Relaxed surfaces of IrRu7B16 (Pmm2)

Miller indices refer to the conventional cell with roughly a = 2.9 Å, b = 9.3 Å, c = 8.1 Å. A slab's termination, or an adsorbate's site, needn't be the most stable one. Unless it was free, the lattice is the bulk crystal's, which may come from another functional.

A (120) slab (80 B, 5 Ir and 35 Ru atoms), relaxed in r2SCAN:
120
Lattice="8.0852 0 0 0 10.9441 0 0 0 25.1651" pbc="T T F"
B 6.641 9.086 7.169
B 2.585 2.006 7.347
B 6.619 1.988 7.322
B 6.647 7.444 7.28
B 2.587 7.466 7.346
B 1.427 10.21 7.307
B 5.453 10.232 7.314
B 1.449 4.737 7.367
B 5.485 4.738 7.384
Ir 7.465 0.115 7.716
Ru 0.643 8.285 7.737
Ru 4.68 8.314 7.733
Ru 3.4 0.105 7.774
Ru 0.628 2.843 7.76
Ru 4.666 2.807 7.761
Ru 7.466 5.534 7.777
Ru 3.43 5.568 7.765
B 1.425 0.864 7.967
B 2.609 3.6 8.029
B 6.639 3.581 8.002
B 1.434 6.338 8.023
B 5.509 6.357 8.041
B 2.585 9.085 7.977
B 5.454 0.847 8.06
B 2.571 0.473 9.649
B 6.626 0.457 9.646
B 5.509 3.207 9.648
B 2.577 5.943 9.647
B 1.446 8.672 9.626
B 5.477 8.681 9.629
B 1.459 3.202 9.653
B 6.62 5.932 9.651
Ru 0.609 1.239 10.169
Ru 4.656 1.238 10.173
Ru 3.432 3.976 10.166
Ru 7.468 3.964 10.182
Ru 0.612 6.698 10.174
Ru 4.655 6.718 10.159
Ru 3.41 9.442 10.163
Ir 7.483 9.471 10.21
B 2.571 2.031 10.608
B 6.614 2.028 10.607
B 1.472 4.756 10.603
B 5.511 4.76 10.607
B 2.56 7.499 10.601
B 6.617 7.5 10.561
B 1.471 10.245 10.608
B 5.476 10.229 10.587
B 1.473 1.682 12.094
B 5.516 1.675 12.096
B 2.578 4.408 12.092
B 6.61 4.41 12.092
B 1.468 7.138 12.091
B 5.485 7.156 12.086
B 2.564 9.89 12.094
B 6.615 9.902 12.111
Ru 3.438 2.45 12.583
Ru 7.465 2.45 12.583
Ru 0.622 5.171 12.565
Ru 4.66 5.194 12.588
Ru 3.409 7.923 12.583
Ir 7.473 7.923 12.583
Ru 0.622 10.674 12.6
Ru 4.66 10.651 12.577
B 2.578 0.493 13.073
B 6.61 0.491 13.073
B 1.473 3.219 13.071
B 5.516 3.226 13.069
B 6.615 5.943 13.054
B 2.564 5.955 13.071
B 1.468 8.707 13.074
B 5.485 8.689 13.079
B 1.472 0.144 14.563
B 5.511 0.141 14.558
B 2.571 2.87 14.557
B 6.614 2.873 14.558
B 1.471 5.6 14.557
B 5.476 5.616 14.578
B 2.56 8.346 14.564
B 6.617 8.345 14.604
Ru 3.432 0.925 14.999
Ru 7.468 0.937 14.983
Ru 0.609 3.662 14.996
Ru 4.656 3.663 14.992
Ru 3.41 6.403 15.002
Ir 7.483 6.375 14.955
Ru 0.612 9.147 14.991
Ru 4.655 9.127 15.006
B 1.459 1.699 15.512
B 5.509 1.694 15.517
B 2.571 4.427 15.517
B 6.626 4.444 15.519
B 1.446 7.173 15.539
B 5.477 7.164 15.536
B 2.577 9.902 15.518
B 6.62 9.913 15.514
B 2.609 1.301 17.136
B 5.454 4.054 17.105
B 1.434 9.507 17.142
B 5.509 9.488 17.124
B 6.639 1.32 17.163
B 1.425 4.037 17.198
B 2.585 6.761 17.188
Ru 0.628 2.058 17.405
Ru 4.666 2.093 17.404
Ru 3.4 4.796 17.391
Ir 7.465 4.786 17.449
Ru 4.68 7.531 17.432
Ru 0.643 7.56 17.428
Ru 3.43 10.277 17.4
Ru 7.466 10.311 17.388
B 1.449 0.164 17.798
B 5.485 0.163 17.781
B 2.585 2.895 17.818
B 6.619 2.913 17.843
B 2.587 8.379 17.819
B 1.427 5.635 17.858
B 5.453 5.613 17.851
B 6.647 8.401 17.885
B 6.641 6.759 17.996

A (110) slab (64 B, 4 Ir and 28 Ru atoms), relaxed in r2SCAN with the first 36 atoms held:
96
Lattice="8.0852 0 0 0 9.7454 0 0 0 25.2604" pbc="T T F"
B 1.474 3.581 10.645
B 5.513 3.58 10.645
Ru 3.431 4.449 10.913
Ru 7.469 4.449 10.913
B 1.474 5.316 11.181
B 5.513 5.317 11.181
B 2.565 0.935 11.333
B 6.622 0.952 11.338
Ru 0.631 1.823 11.607
Ru 4.669 1.802 11.6
B 2.59 2.67 11.868
B 6.623 2.67 11.868
B 1.452 8.024 12.017
B 5.471 8.033 12.02
Ru 3.393 8.897 12.286
Ir 7.452 8.897 12.286
B 1.452 0.024 12.556
B 5.471 0.016 12.553
B 2.59 5.378 12.705
B 6.623 5.379 12.705
Ru 0.631 6.225 12.966
Ru 4.669 6.247 12.973
B 2.565 7.113 13.24
B 6.622 7.096 13.235
B 1.474 2.733 13.392
B 5.513 2.732 13.392
Ru 3.431 3.6 13.66
Ru 7.469 3.6 13.66
B 1.474 4.467 13.928
B 5.513 4.469 13.928
B 2.565 0.087 14.08
B 6.622 0.104 14.085
Ru 4.669 0.953 14.347
Ru 0.631 0.975 14.354
B 2.59 1.822 14.616
B 6.623 1.822 14.615
B 2.539 7.087 7.295
B 6.591 7.073 7.302
Ru 0.568 7.873 7.677
Ru 4.612 7.876 7.668
B 2.534 8.716 7.811
B 6.565 8.709 7.764
B 1.429 4.429 8.038
B 5.476 4.43 8.038
Ru 3.394 5.332 8.22
Ru 7.437 5.337 8.218
B 1.427 6.129 8.292
B 5.464 6.129 8.284
B 2.564 1.815 8.707
B 6.585 1.843 8.674
Ru 0.611 2.714 8.931
Ru 4.659 2.713 8.929
B 2.589 3.516 8.963
B 6.631 3.533 8.995
B 1.427 8.903 9.234
B 5.461 8.906 9.23
Ru 3.399 0.052 9.449
Ir 7.448 0.087 9.384
B 1.43 0.908 9.743
B 5.453 0.904 9.738
B 2.58 6.228 9.952
B 6.614 6.228 9.951
Ru 0.618 7.084 10.303
Ru 4.66 7.102 10.296
B 2.556 7.977 10.479
B 6.615 7.972 10.46
B 1.473 7.166 14.779
B 5.475 7.178 14.792
Ir 7.477 8.021 14.925
Ru 3.407 8.061 14.973
B 1.444 8.939 15.33
B 5.481 8.926 15.313
B 2.615 4.506 15.499
B 6.644 4.506 15.498
Ru 0.611 5.33 15.798
Ru 4.668 5.337 15.813
B 2.586 6.239 16.025
B 6.644 6.252 16.005
B 1.47 1.887 16.303
B 5.531 1.854 16.265
Ru 3.457 2.703 16.325
Ru 7.483 2.724 16.323
B 1.474 3.587 16.518
B 5.52 3.574 16.54
B 2.629 9.011 16.97
Ru 0.697 0.097 17.098
Ru 4.722 0.058 17.075
B 2.623 0.971 17.224
B 6.667 1.019 17.282
B 5.543 6.456 17.428
B 1.457 6.443 17.467
Ru 3.427 7.242 17.594
Ir 7.537 7.301 17.566
B 6.669 9.218 17.831
B 5.519 8.033 17.991
B 1.498 8.063 17.968
